Relaxed surfaces of VAl3 (I4/mmm)

Miller indices refer to the conventional cell with roughly a = 3.8 Å, c = 8.3 Å. A slab's termination, or an adsorbate's site, needn't be the most stable one. Unless it was free, the lattice is the bulk crystal's, which may come from another functional.

A (112) slab (21 Al and 7 V atoms), relaxed in r2SCAN:
28
Lattice="4.8975 0 0 0 5.2952 0 0 0 27.9243" pbc="T T F"
Al 0.001 2.648 7.108
Al 2.469 1.281 7.222
Al 2.469 4.014 7.222
V 4.839 0 7.393
Al 3.406 0 9.522
Al 0.989 1.33 9.468
V 3.449 2.648 9.503
Al 0.989 3.965 9.468
Al 4.479 1.322 11.728
Al 2.022 2.648 11.717
Al 4.479 3.973 11.728
V 2.026 0 11.754
Al 0.604 0 13.962
Al 3.052 1.324 13.962
V 0.604 2.648 13.962
Al 3.052 3.971 13.962
V 4.079 0 16.17
Al 1.626 1.322 16.196
Al 4.083 2.648 16.208
Al 1.626 3.973 16.196
Al 2.698 0 18.402
V 2.656 2.648 18.422
Al 0.218 1.33 18.456
Al 0.218 3.965 18.456
V 1.266 0 20.531
Al 3.636 1.281 20.702
Al 3.636 4.014 20.702
Al 1.206 2.648 20.816

A (101) slab (30 Al and 10 V atoms), relaxed in r2SCAN:
40
Lattice="4.8975 0 0 -2.0349 6.9199 0 0 0 31.6044" pbc="T T F"
Al 1.468 5.465 7.405
Al 2.524 3.063 8.082
Al -1.029 6.458 8.084
V 3.386 0.595 9.041
V -0.037 4.094 9.081
Al 0.944 1.639 9.678
Al 2.424 5.07 9.86
Al 3.423 2.623 10.662
Al -0.058 6.114 10.693
Al 4.467 0.205 11.521
Al 0.991 3.612 11.528
V 2.021 1.192 12.408
V 3.454 4.648 12.412
Al -0.43 2.201 13.242
Al 1.013 5.661 13.231
Al 2.022 3.215 14.093
Al -1.443 6.675 14.094
Al 3.047 0.762 14.95
Al -0.416 4.228 14.946
V 0.604 1.776 15.802
V 2.035 5.236 15.802
Al 3.058 2.791 16.654
Al -0.411 6.244 16.658
Al 4.083 0.337 17.511
Al 0.615 3.797 17.511
Al 1.637 1.351 18.362
Al 3.057 4.812 18.373
V 4.084 2.361 19.197
V 0.616 5.824 19.193
Al 1.637 3.347 20.084
Al -1.819 6.861 20.076
Al 2.681 0.93 20.943
Al -0.77 4.358 20.911
Al 1.646 5.403 21.744
Al 0.263 1.913 21.927
V -0.79 6.379 22.523
V 2.719 2.958 22.564
Al 3.581 0.489 23.522
Al 0.201 4.015 23.52
Al 2.601 5.008 24.2

A (001) slab (12 Al and 4 V atoms), relaxed in r2SCAN with the first 8 atoms held:
16
Lattice="3.7443 0 0 0 3.7443 0 0 0 28.9807" pbc="T T F"
Al 1.872 0 11.4
Al 0 1.872 11.4
V 0 0 13.46
Al 1.872 1.872 13.46
Al 1.872 0 15.52
Al 0 1.872 15.52
Al 0 0 17.58
V 1.872 1.872 17.58
Al 1.872 0 7.3
Al 0 1.872 7.3
Al 0 0 9.339
V 1.872 1.872 9.304
Al 1.872 0 19.679
Al 0 1.872 19.679
V 0 0 21.62
Al 1.872 1.872 21.912

A (213) slab (48 Al and 16 V atoms), relaxed in r2SCAN:
64
Lattice="4.8975 0 0 -2.0349 16.4985 0 0 0 25.9981" pbc="T T F"
Al 1.406 15.98 7.398
Al 0.989 0.652 7.635
Al 2.536 8.822 7.714
V 3.394 1.922 8.119
V -0.058 10.177 8.115
Al 1.015 3.176 8.277
Al 2.452 11.384 8.273
Al 0.015 12.76 8.52
Al 3.475 4.553 8.557
Al 1.04 5.839 8.989
Al 2.51 14.074 9.012
V 3.413 7.062 9.489
V -0.019 15.304 9.466
Al 0.957 8.316 9.721
Al 4.467 0.089 9.817
Al 1.98 1.357 10.175
Al 3.421 9.591 10.168
Al 4.448 2.65 10.474
Al 0.994 10.875 10.473
V -1.442 12.161 10.82
V 2.003 3.901 10.858
Al 1.016 13.422 11.147
Al -0.433 5.182 11.161
Al 1.993 6.445 11.55
Al -1.436 14.694 11.562
Al -0.42 7.718 11.929
Al 1.016 15.958 11.94
V 0.595 0.742 12.309
V 2.029 8.988 12.297
Al 3.041 2.015 12.663
Al -0.41 10.259 12.654
Al 0.594 3.294 13.01
Al 2.045 11.544 12.989
Al 3.048 4.579 13.344
Al -0.403 12.823 13.335
V 0.609 5.85 13.701
V 2.044 14.095 13.69
Al 3.058 7.12 14.069
Al -0.413 15.378 14.058
Al 4.075 0.144 14.436
Al 0.646 8.393 14.448
Al 3.071 9.656 14.837
Al 1.623 1.416 14.851
V 0.635 10.937 15.14
V 4.081 2.677 15.178
Al 1.644 3.962 15.525
Al 3.088 12.188 15.524
Al 4.115 5.247 15.83
Al 0.659 13.481 15.823
Al 3.069 14.749 16.182
Al 1.681 6.522 16.277
V -0.775 7.776 16.509
V 0.623 16.032 16.532
Al 0.128 0.764 16.986
Al 1.599 8.999 17.009
Al -0.837 10.285 17.441
Al 2.624 2.077 17.478
Al 0.187 3.453 17.725
Al 1.624 11.662 17.721
V 2.697 4.661 17.884
V -0.756 12.916 17.879
Al 0.102 6.016 18.284
Al 1.649 14.186 18.363
Al -0.802 15.357 18.6

A (100) slab (21 Al and 7 V atoms), relaxed in r2SCAN:
28
Lattice="3.7443 0 0 0 8.2404 0 0 0 25.7929" pbc="T T F"
Al 1.872 1.971 7.215
Al 1.872 6.27 7.215
Al 0 4.12 7.323
V 0 0 7.4
Al 0 2.067 9.116
Al 0 6.173 9.116
Al 1.872 0 9.162
V 1.872 4.12 9.168
V 0 0 11.046
Al 1.872 2.058 11.018
Al 0 4.12 11.019
Al 1.872 6.182 11.018
Al 1.872 0 12.896
Al 0 2.058 12.896
V 1.872 4.12 12.896
Al 0 6.182 12.896
V 0 0 14.747
Al 1.872 2.058 14.775
Al 0 4.12 14.774
Al 1.872 6.182 14.775
Al 1.872 0 16.631
V 1.872 4.12 16.625
Al 0 2.067 16.677
Al 0 6.173 16.677
V 0 0 18.393
Al 0 4.12 18.47
Al 1.872 1.971 18.578
Al 1.872 6.27 18.578

A (113) slab (66 Al and 22 V atoms), relaxed in r2SCAN:
88
Lattice="5.2952 0 0 0 22.8904 0 0 0 25.0444" pbc="T T F"
Al 1.316 2.697 7.228
Al 3.979 2.697 7.228
Al 2.648 5.001 7.624
Al 0 16.38 7.756
V 0 4.852 7.899
V 2.648 16.31 7.917
Al 1.282 7.288 8.234
Al 4.014 7.288 8.234
Al 1.378 18.72 8.201
Al 3.918 18.72 8.201
Al 2.648 9.649 8.566
Al 0 21.053 8.56
V 0 9.558 8.845
V 2.648 20.997 8.842
Al 1.342 0.537 9.058
Al 3.953 0.537 9.058
Al 1.273 11.979 9.128
Al 4.022 11.979 9.128
Al 2.648 14.3 9.459
Al 0 2.906 9.616
V 2.648 2.973 9.635
V 0 14.383 9.641
Al 1.325 5.384 10.137
Al 3.97 5.384 10.137
Al 1.337 16.809 10.133
Al 3.959 16.809 10.133
V 2.648 7.779 10.641
V 0 19.199 10.645
Al 2.648 19.178 10.641
Al 0 7.749 10.662
Al 1.331 10.165 11.089
Al 3.964 10.165 11.089
Al 1.317 21.613 11.079
Al 3.979 21.613 11.079
V 0 1.107 11.523
Al 2.648 1.103 11.524
V 2.648 12.553 11.515
Al 0 12.551 11.556
Al 1.323 3.521 12.025
Al 3.973 3.521 12.025
Al 1.33 14.95 11.996
Al 3.965 14.95 11.996
V 0 5.946 12.531
Al 2.648 5.944 12.523
Al 0 17.368 12.522
V 2.648 17.365 12.513
Al 1.318 8.361 13.048
Al 3.977 8.361 13.048
Al 1.325 19.79 13.02
Al 3.97 19.79 13.02
V 0 10.758 13.529
Al 2.648 10.76 13.488
Al 0 22.208 13.521
V 2.648 22.204 13.522
Al 1.331 1.698 13.965
Al 3.964 1.698 13.965
Al 1.316 13.147 13.955
Al 3.979 13.147 13.955
Al 0 4.133 14.403
V 2.648 4.112 14.399
V 0 15.533 14.404
Al 2.648 15.562 14.383
Al 1.311 6.502 14.911
Al 3.984 6.502 14.911
Al 1.323 17.928 14.907
Al 3.973 17.928 14.907
V 2.648 8.928 15.404
V 0 20.338 15.409
Al 2.648 20.405 15.429
Al 0 9.011 15.585
Al 1.375 11.332 15.916
Al 3.92 11.332 15.916
Al 1.305 22.774 15.986
Al 3.99 22.774 15.986
V 0 2.315 16.203
V 2.648 13.753 16.199
Al 2.648 2.258 16.484
Al 0 13.662 16.478
Al 1.27 4.592 16.843
Al 4.025 4.592 16.843
Al 1.366 16.023 16.81
Al 3.929 16.023 16.81
V 0 7.001 17.127
V 2.648 18.459 17.146
Al 2.648 6.931 17.288
Al 0 18.311 17.421
Al 1.332 20.614 17.816
Al 3.963 20.614 17.816

A (213) slab (24 Al and 8 V atoms), relaxed in r2SCAN with the first 12 atoms held:
32
Lattice="4.8975 0 0 1.4313 8.2492 0 0 0 25.6407" pbc="T T F"
V 2.035 3.896 10.854
Al 4.484 5.17 11.212
Al 2.035 6.445 11.569
Al 4.484 7.72 11.927
V 0.604 0.745 12.284
Al 3.052 2.02 12.642
Al 0.604 3.294 12.999
Al 3.052 4.569 13.357
V 5.501 5.844 13.714
Al 3.052 7.118 14.071
Al 4.07 0.144 14.429
Al 1.621 1.418 14.786
Al 4.901 7.705 7.404
Al 1.011 0.62 7.632
V 3.417 1.909 8.114
Al 1.032 3.15 8.246
Al 3.488 4.504 8.551
Al 1.079 5.805 9.041
V 3.459 7.039 9.474
Al 4.483 0.078 9.814
Al 1.995 1.35 10.157
Al 4.473 2.642 10.468
V 4.079 2.687 15.139
Al 1.637 3.95 15.53
Al 4.104 5.242 15.83
Al 1.666 6.52 16.276
V 4.107 7.775 16.503
Al 0.158 0.762 16.975
Al 2.608 2.039 17.441
Al 5.058 3.431 17.701
V 2.689 4.655 17.882
Al 4.99 6 18.281

A (118) slab (33 Al and 11 V atoms), relaxed in r2SCAN with the first 20 atoms held:
44
Lattice="5.2952 0 0 2.6476 11.3637 0 0 0 25.5995" pbc="T T F"
Al 3.971 8.409 10.64
Al 6.619 8.409 10.64
V 2.648 1.494 11.12
Al 5.295 1.494 11.12
Al 3.971 5.942 11.6
Al 6.619 5.942 11.6
V 2.648 10.39 12.08
Al 5.295 10.39 12.08
Al 1.324 3.475 12.56
Al 3.971 3.475 12.56
Al 2.648 7.923 13.04
V 5.295 7.923 13.04
Al 1.324 1.007 13.52
Al 3.971 1.007 13.52
V 2.648 5.455 14
Al 5.295 5.455 14
Al 3.971 9.903 14.48
Al 6.619 9.903 14.48
Al 2.648 2.988 14.96
V 5.295 2.988 14.96
Al 2.648 0.017 7.318
V 2.648 11.27 7.492
Al 2.648 8.76 8.073
V 5.295 8.923 8.351
Al 1.272 1.976 8.695
Al 4.023 1.976 8.695
Al 5.295 6.373 9.023
V 2.648 6.476 9.306
Al 3.961 10.859 9.705
Al 6.629 10.859 9.705
Al 2.648 3.969 9.968
V 5.295 3.956 10.18
Al 3.942 7.45 15.493
Al 6.648 7.45 15.493
V 2.648 0.536 15.911
Al 5.295 0.518 15.916
Al 1.309 4.915 16.34
Al 3.986 4.915 16.34
V 2.648 9.505 16.739
Al 5.295 9.271 16.958
Al 1.32 2.391 17.315
Al 3.976 2.391 17.315
Al 3.992 11.147 18.32
Al 6.599 11.147 18.32

A (113) slab (33 Al and 11 V atoms), relaxed in r2SCAN with the first 16 atoms held:
44
Lattice="5.2952 0 0 2.6476 11.4452 0 0 0 24.5678" pbc="T T F"
V 2.648 7.77 10.616
Al 5.295 7.77 10.616
Al 3.971 10.172 11.092
Al 6.619 10.172 11.092
Al 2.648 1.129 11.569
V 5.295 1.129 11.569
Al 1.324 3.531 12.046
Al 3.971 3.531 12.046
Al 2.648 5.933 12.522
V 5.295 5.933 12.522
Al 3.971 8.335 12.999
Al 6.619 8.335 12.999
Al 2.648 10.737 13.475
V 5.295 10.737 13.475
Al 1.324 1.694 13.952
Al 3.971 1.694 13.952
Al 1.318 2.695 7.247
Al 3.977 2.695 7.247
Al 2.648 5.003 7.625
V 5.295 4.844 7.901
Al 4.014 7.287 8.208
Al 6.576 7.287 8.208
Al 2.648 9.639 8.561
V 5.295 9.572 8.835
Al 1.344 0.551 9.086
Al 3.951 0.551 9.086
Al 5.295 2.915 9.636
V 2.648 2.973 9.65
Al 1.325 5.386 10.136
Al 3.97 5.386 10.136
V 2.648 4.094 14.414
Al 5.295 4.125 14.415
Al 3.985 6.495 14.899
Al 6.605 6.495 14.899
V 2.648 8.913 15.38
Al 5.295 8.996 15.545
Al 3.923 11.312 15.899
Al 6.667 11.312 15.899
V 5.295 2.294 16.207
Al 2.648 2.215 16.482
Al 1.273 4.577 16.838
Al 4.023 4.577 16.838
V 5.295 6.993 17.112
Al 2.648 6.926 17.273

A (114) slab (42 Al and 14 V atoms), relaxed in r2SCAN:
56
Lattice="5.2952 0 0 0 13.4187 0 0 0 25.9412" pbc="T T F"
Al 1.321 2.575 7.255
Al 3.974 2.575 7.255
Al 2.648 4.785 7.975
Al 0 11.331 8.093
V 0 4.616 8.244
V 2.648 11.315 8.272
Al 1.35 0.217 8.785
Al 3.946 0.217 8.785
Al 1.275 6.947 8.87
Al 4.02 6.947 8.87
Al 2.648 9.155 9.582
Al 0 2.466 9.663
V 2.648 2.542 9.702
V 0 9.211 9.74
Al 1.325 4.844 10.533
Al 3.97 4.844 10.533
Al 1.332 11.541 10.53
Al 3.963 11.541 10.53
V 0 0.427 11.32
Al 2.648 0.429 11.288
Al 0 7.142 11.339
V 2.648 7.146 11.344
Al 1.322 2.744 12.141
Al 3.974 2.744 12.141
Al 1.33 9.456 12.157
Al 3.965 9.456 12.157
V 0 5.06 12.971
Al 2.648 5.06 12.971
Al 0 11.77 12.971
V 2.648 11.77 12.971
Al 1.33 0.665 13.785
Al 3.965 0.665 13.785
Al 1.322 7.377 13.8
Al 3.974 7.377 13.8
Al 0 2.979 14.602
V 2.648 2.975 14.597
V 0 9.694 14.622
Al 2.648 9.691 14.653
Al 1.325 5.276 15.408
Al 3.97 5.276 15.408
Al 1.332 11.999 15.411
Al 3.963 11.999 15.411
V 0 0.91 16.201
V 2.648 7.579 16.239
Al 0 7.655 16.278
Al 2.648 0.966 16.36
Al 1.275 3.173 17.071
Al 4.02 3.173 17.071
Al 1.35 9.904 17.156
Al 3.946 9.904 17.156
V 0 5.505 17.698
V 2.648 12.225 17.669
Al 0 12.209 17.848
Al 2.648 5.336 17.966
Al 1.321 7.546 18.686
Al 3.974 7.546 18.686

A (114) slab (21 Al and 7 V atoms), relaxed in r2SCAN with the first 12 atoms held:
28
Lattice="5.2952 0 0 2.6476 6.7094 0 0 0 25.1283" pbc="T T F"
Al 3.971 4.84 10.532
Al 6.619 4.84 10.532
Al 2.648 0.441 11.345
V 5.295 0.441 11.345
Al 1.324 2.75 12.158
Al 3.971 2.75 12.158
Al 2.648 5.06 12.971
V 5.295 5.06 12.971
Al 1.324 0.661 13.784
Al 3.971 0.661 13.784
V 2.648 2.971 14.597
Al 5.295 2.971 14.597
Al 1.327 2.555 7.265
Al 3.969 2.555 7.265
Al 2.648 4.746 7.976
V 5.295 4.594 8.259
Al 1.349 0.228 8.826
Al 3.946 0.228 8.826
V 2.648 2.519 9.729
Al 5.295 2.46 9.679
Al 3.985 5.282 15.398
Al 6.606 5.282 15.398
V 5.295 0.888 16.214
Al 2.648 0.955 16.377
Al 1.268 3.172 17.073
Al 4.027 3.172 17.073
V 5.295 5.478 17.656
Al 2.648 5.424 17.835
